Relaxed crystal structures

Cs2Ga2As2O7 (Imm2), relaxed in r2SCAN+rVV10:
{"group": "Imm2", "cell": {"a": 5.541, "b": 10.146, "c": 8.928}, "sites": [["Cs", "2a", 0, 0, 0], ["Cs", "2b", 0, 0.5, 0.1534], ["Ga", "4d", 0, 0.1622, 0.408], ["As", "4d", 0, 0.2914, 0.7316], ["O", "2a", 0, 0, 0.3263], ["O", "4d", 0, 0.1515, 0.614], ["O", "8e", 0.2385, 0.2375, 0.8489]]}

CsAsO2 (Ama2), relaxed in r2SCAN+rVV10:
{"group": "Ama2", "cell": {"a": 5.267, "b": 15.077, "c": 4.845}, "sites": [["Cs", "4b", 0.25, 0.8463, 0.605], ["As", "4b", 0.25, 0.0584, 0.1202], ["O", "4a", 0, 0, -0.0691], ["O", "4b", 0.25, 0.157, -0.0442]]}

As4O6 (I-43m), relaxed in r2SCAN+rVV10:
{"group": "I-43m", "cell": {"a": 7.25}, "sites": [["As", "8c", 0.1565, 0.1565, 0.1565], ["O", "12e", 0.2673, 0, 0]]}

As4O6 (Cc), relaxed in r2SCAN+rVV10:
{"group": "Cc", "cell": {"a": 4.517, "b": 13.484, "c": 6.714, "beta": 129.11}, "sites": [["As", "4a", 0.218, 0.8552, 0.258], ["As", "4a", 0.3336, 0.0964, 0.3479], ["O", "4a", 0.3573, 0.9686, 0.4315], ["O", "4a", 0.5014, 0.1427, 0.6567], ["O", "4a", 0.8052, 0.8947, 0.9463]]}

Cs2As4O7 (Imm2), relaxed in r2SCAN+rVV10:
{"group": "Imm2", "cell": {"a": 5.292, "b": 24.676, "c": 4.381}, "sites": [["O", "2a", 0, 0, 0], ["As", "4d", 0, 0.0611, 0.2228], ["O", "8e", 0.2443, 0.0952, 0.0179], ["As", "4d", 0.5, 0.1261, 0.2442], ["O", "4d", 0.5, 0.1891, 0.0902], ["Cs", "4d", 0, 0.1939, 0.6981]]}

As4O6 (Pc), relaxed in r2SCAN+rVV10:
{"group": "Pc", "cell": {"a": 4.51, "b": 6.847, "c": 6.798, "beta": 129.93}, "sites": [["As", "2a", 0.218, 0.7127, 0.258], ["As", "2a", 0.322, 0.188, 0.35], ["O", "2a", 0.3523, 0.9353, 0.4314], ["O", "2a", 0.5041, 0.2733, 0.6615], ["O", "2a", 0.7934, 0.7851, 0.9441]]}

CsAsO2 (Pc), relaxed in r2SCAN:
{"group": "Pc", "cell": {"a": 5.903, "b": 5.866, "c": 5.309, "beta": 92.8}, "sites": [["As", "2a", 0, 0.1917, 0], ["O", "2a", 0.9466, 0.072, 0.3115], ["O", "2a", 0.2843, 0.2215, 1.0023], ["Cs", "2a", 0.4928, 0.7402, 1.0116]]}

CsAsO2 (Pc), relaxed in r2SCAN+rVV10:
{"group": "Pc", "cell": {"a": 5.854, "b": 5.689, "c": 5.277, "beta": 93.21}, "sites": [["As", "2a", 0, 0.1984, 0], ["O", "2a", 0.9489, 0.0759, 0.3138], ["O", "2a", 0.2864, 0.2303, 0.0034], ["Cs", "2a", 0.4969, 0.74, 0.0145]]}

CsAsO2 (Cc), relaxed in r2SCAN+rVV10:
{"group": "Cc", "cell": {"a": 13.15, "b": 5.657, "c": 5.277, "beta": 116.88}, "sites": [["As", "4a", 0, 0.2012, 0], ["O", "4a", 0.9775, 0.0761, 0.2919], ["O", "4a", 0.1422, 0.2409, 0.144], ["Cs", "4a", 0.248, 0.7483, 0.262]]}

CsAsO2 (P21), relaxed in r2SCAN+rVV10:
{"group": "P2_1", "cell": {"a": 6.215, "b": 4.925, "c": 6.152, "beta": 99.01}, "sites": [["As", "2a", 0.1804, 0, 0.0444], ["O", "2a", 0.0951, 0.3587, 0.026], ["O", "2a", 0.2314, 0.9616, 0.3205], ["Cs", "2a", 0.7393, -0.0314, 0.4232]]}

CsAsO2 (Ima2), relaxed in r2SCAN+rVV10:
{"group": "Ima2", "cell": {"a": 5.047, "b": 12.219, "c": 6.178}, "sites": [["Cs", "4b", 0.25, 0.8448, 0.667], ["As", "4b", 0.25, 0.08, 0.1412], ["O", "4a", 0, 0, -0.0006], ["O", "4b", 0.25, 0.1941, -0.0108]]}
